Relaxed surfaces of FeSnNi2 (Fm-3m)

Miller indices refer to the conventional cell with roughly a = 6.0 Å. A slab's termination, or an adsorbate's site, needn't be the most stable one. Unless it was free, the lattice is the bulk crystal's, which may come from another functional.

A (110) slab (20 Fe, 40 Ni and 20 Sn atoms), relaxed in r2SCAN:
80
Lattice="7.2998 0 0 -2.4333 13.753 0 0 0 22.709" pbc="T T F"
Sn 3.65 5.157 6.819
Sn -1.217 12.034 6.819
Sn 6.083 1.719 6.885
Sn 1.217 8.596 6.885
Fe 3.644 0.008 7.21
Fe 1.222 3.43 7.21
Fe 6.078 6.885 7.21
Fe 3.655 10.307 7.21
Ni 1.187 0.812 7.297
Ni 3.68 2.626 7.297
Ni 6.1 4.313 7.314
Ni 1.199 6.002 7.314
Ni 3.62 7.689 7.297
Ni -1.187 9.503 7.297
Ni 1.234 11.189 7.314
Ni 3.633 12.878 7.314
Ni 2.522 4.362 9.126
Ni 4.777 5.953 9.126
Ni 4.956 11.238 9.126
Ni -0.089 12.829 9.126
Fe -0.002 0.005 9.248
Ni 4.927 0.873 9.174
Ni -0.061 2.565 9.174
Fe 4.868 3.433 9.248
Fe 2.432 6.882 9.248
Ni 0.061 7.749 9.174
Ni 2.373 9.442 9.174
Fe 0.002 10.309 9.248
Sn 2.433 1.719 9.285
Sn 0 5.157 9.335
Sn 4.867 8.596 9.285
Sn 2.433 12.034 9.335
Fe 3.649 0.004 11.355
Ni 1.222 0.846 11.355
Sn 6.083 1.719 11.355
Ni 3.645 2.593 11.355
Fe 1.218 3.435 11.355
Ni 6.054 4.273 11.355
Sn 3.65 5.157 11.355
Ni 1.246 6.042 11.355
Fe -1.218 6.88 11.355
Ni 3.655 7.722 11.355
Sn 1.217 8.596 11.355
Ni -1.222 9.469 11.355
Fe 3.651 10.311 11.355
Ni 1.187 11.15 11.355
Sn -1.217 12.034 11.355
Ni 3.679 12.918 11.355
Sn 2.433 1.719 13.424
Sn 0 5.157 13.374
Sn 4.867 8.596 13.424
Sn 2.433 12.034 13.374
Fe -0.002 0.005 13.461
Ni 4.927 0.873 13.535
Ni -0.061 2.565 13.535
Fe 4.868 3.433 13.461
Fe 2.432 6.882 13.461
Ni 0.061 7.749 13.535
Ni 2.373 9.442 13.535
Fe 0.002 10.309 13.461
Ni 2.522 4.362 13.583
Ni 4.777 5.953 13.583
Ni 4.956 11.238 13.583
Ni -0.089 12.829 13.583
Ni 1.187 0.812 15.412
Ni 3.68 2.626 15.412
Ni 6.1 4.313 15.395
Ni 1.199 6.002 15.395
Ni 3.62 7.689 15.412
Ni -1.187 9.503 15.412
Ni 1.234 11.189 15.395
Ni 3.633 12.878 15.395
Fe 3.644 0.008 15.499
Fe 1.222 3.43 15.499
Fe 6.078 6.885 15.499
Fe 3.655 10.307 15.499
Sn 6.083 1.719 15.824
Sn 1.217 8.596 15.824
Sn 3.65 5.157 15.89
Sn -1.217 12.034 15.89

A (331) slab (16 Fe, 32 Ni and 16 Sn atoms, net moment 0.2 μB), relaxed in r2SCAN with the first 22 atoms held:
64
Lattice="4.2145 0 0 0 18.362 0 0 0 25.2149" pbc="T T F"
Ni 2.107 2.42 10.898
Ni 0 11.601 10.898
Fe 0 0.955 11.227
Fe 2.107 10.136 11.227
Ni 0 8.705 11.585
Ni 2.107 17.886 11.585
Sn 2.107 7.244 11.917
Sn 0 16.425 11.917
Ni 0 5.784 12.249
Ni 2.107 14.965 12.249
Fe 2.107 4.352 12.607
Fe 0 13.533 12.607
Ni 0 2.888 12.936
Ni 2.107 12.069 12.936
Sn 2.107 1.445 13.284
Sn 0 10.626 13.284
Ni 0 0.001 13.632
Ni 2.107 9.182 13.632
Fe 0 7.718 13.961
Fe 2.107 16.899 13.961
Ni 2.107 6.286 14.319
Ni 0 15.467 14.319
Fe 0 18.174 7.412
Sn 0 15.256 7.484
Sn 2.107 6.114 7.593
Ni 2.107 16.722 7.73
Ni 0 7.457 7.805
Ni 0 4.795 8.307
Ni 2.107 13.992 8.314
Fe 2.107 3.421 8.56
Fe 0 12.578 8.572
Ni 0 2.086 8.898
Sn 2.107 0.564 9.028
Sn 0 9.703 8.996
Ni 2.107 11.244 9.015
Ni 2.107 8.138 9.425
Ni 0 17.156 9.478
Fe 0 6.767 9.942
Fe 2.107 15.915 9.933
Ni 2.107 5.36 10.149
Ni 0 14.544 10.092
Sn 0 3.892 10.618
Sn 2.107 13.089 10.633
Sn 0 4.771 14.569
Sn 2.107 13.982 14.591
Ni 2.107 3.318 15.043
Ni 0 12.516 15.002
Fe 0 1.945 15.291
Fe 2.107 11.107 15.263
Ni 2.107 0.653 15.678
Ni 0 9.666 15.751
Ni 0 6.621 16.181
Sn 2.107 8.143 16.237
Sn 0 17.279 16.165
Ni 2.107 15.766 16.363
Fe 2.107 5.281 16.617
Fe 0 14.44 16.646
Ni 0 3.888 16.903
Ni 2.107 13.081 16.926
Ni 2.107 10.402 17.388
Ni 0 1.101 17.477
Sn 0 11.737 17.545
Sn 2.107 2.588 17.645
Fe 2.107 18.018 17.757

A (111) slab (8 Fe, 16 Ni and 8 Sn atoms), relaxed in r2SCAN:
32
Lattice="4.2145 0 0 0 7.2998 0 0 0 28.033" pbc="T T F"
Sn 0 4.865 7.194
Ni 0 2.447 8.148
Ni 2.107 6.067 8.084
Fe 0 0.022 8.716
Fe 2.107 3.64 8.757
Ni 2.107 1.217 9.161
Ni 0 4.867 9.84
Sn 2.107 6.182 10.542
Sn 0 2.358 10.586
Ni 2.107 3.701 11.377
Ni 0 7.249 11.494
Fe 2.107 1.239 12.285
Fe 0 4.846 12.313
Ni 2.107 6.089 13.11
Ni 0 2.425 13.164
Sn 0 0 14.016
Sn 2.107 3.65 14.016
Ni 2.107 1.21 14.922
Ni 0 4.874 14.868
Fe 0 2.453 15.719
Fe 2.107 6.06 15.747
Ni 0 0.05 16.538
Ni 2.107 3.598 16.655
Sn 0 4.942 17.446
Sn 2.107 1.118 17.49
Ni 0 2.431 18.192
Ni 2.107 6.084 18.872
Fe 2.107 3.66 19.275
Fe 0 7.28 19.315
Ni 2.107 1.235 19.947
Ni 0 4.854 19.884
Sn 0 2.436 20.839

A (311) slab (24 Fe, 48 Ni and 24 Sn atoms), relaxed in r2SCAN with the first 36 atoms held:
96
Lattice="8.429 0 0 0 13.9666 0 0 0 25.0622" pbc="T T F"
Sn 2.107 1.905 10.734
Sn 6.322 1.905 10.734
Sn 0 8.888 10.734
Sn 4.215 8.888 10.734
Ni 0 6.34 11.185
Ni 4.215 6.34 11.185
Ni 2.107 13.323 11.185
Ni 6.322 13.323 11.185
Fe 0 3.799 11.634
Fe 4.215 3.799 11.634
Fe 2.107 10.783 11.634
Fe 6.322 10.783 11.634
Ni 0 1.256 12.084
Ni 4.215 1.256 12.084
Ni 2.107 8.24 12.084
Ni 6.322 8.24 12.084
Sn 2.107 5.714 12.531
Sn 6.322 5.714 12.531
Sn 0 12.698 12.531
Sn 4.215 12.698 12.531
Ni 2.107 3.189 12.978
Ni 6.322 3.189 12.978
Ni 0 10.172 12.978
Ni 4.215 10.172 12.978
Fe 2.107 0.646 13.428
Fe 6.322 0.646 13.428
Fe 0 7.629 13.428
Fe 4.215 7.629 13.428
Ni 0 5.089 13.877
Ni 4.215 5.089 13.877
Ni 2.107 12.072 13.877
Ni 6.322 12.072 13.877
Sn 0 2.541 14.328
Sn 4.215 2.541 14.328
Sn 2.107 9.524 14.328
Sn 6.322 9.524 14.328
Sn 8.378 1.329 7.169
Sn 2.158 8.324 7.17
Ni 6.318 6.792 7.76
Ni 4.22 13.772 7.759
Ni 2.139 5.826 7.969
Ni 8.394 12.804 7.967
Fe 6.386 3.134 8.192
Fe 2.077 3.175 8.169
Fe 4.156 10.114 8.184
Fe 0.025 10.153 8.166
Ni 2.056 0.682 8.539
Ni 0.054 7.662 8.539
Ni 6.37 0.524 8.612
Ni 4.164 7.509 8.611
Sn 2.275 12.099 8.627
Sn 4.35 4.893 8.702
Sn 8.267 5.109 8.651
Sn 6.187 11.873 8.714
Ni 4.215 2.18 8.986
Ni 6.323 9.165 8.984
Ni 0.016 2.63 9.442
Ni 2.091 9.634 9.442
Fe 0.009 0.043 9.915
Fe 2.1 7.033 9.913
Fe 6.318 6.92 9.953
Fe 4.219 13.902 9.952
Ni 2.058 4.511 10.239
Ni 0.085 11.494 10.234
Ni 6.358 4.422 10.355
Ni 4.157 11.401 10.351
Ni 0.058 0.027 14.711
Ni 6.285 7.007 14.708
Ni 2.157 6.918 14.823
Ni 4.129 13.902 14.828
Fe 2.115 4.395 15.149
Fe 6.325 4.509 15.11
Fe 4.206 11.386 15.147
Fe 8.425 11.493 15.11
Ni 2.123 1.794 15.62
Ni 4.198 8.799 15.62
Ni 6.321 2.264 16.078
Ni -0.001 9.249 16.076
Sn 6.456 13.522 16.348
Sn 4.376 6.319 16.411
Sn 8.294 6.535 16.36
Sn 1.94 13.296 16.435
Ni 4.161 3.767 16.523
Ni 0.05 3.92 16.451
Ni 2.159 10.747 16.524
Ni 6.274 10.905 16.45
Fe 0.058 1.315 16.878
Fe 4.189 1.276 16.896
Fe 2.137 8.254 16.893
Fe 6.258 8.295 16.87
Ni 2.076 5.603 17.093
Ni 4.249 12.591 17.095
Ni 6.325 4.637 17.303
Ni 8.423 11.624 17.303
Sn 2.057 3.105 17.892
Sn 4.266 10.1 17.893
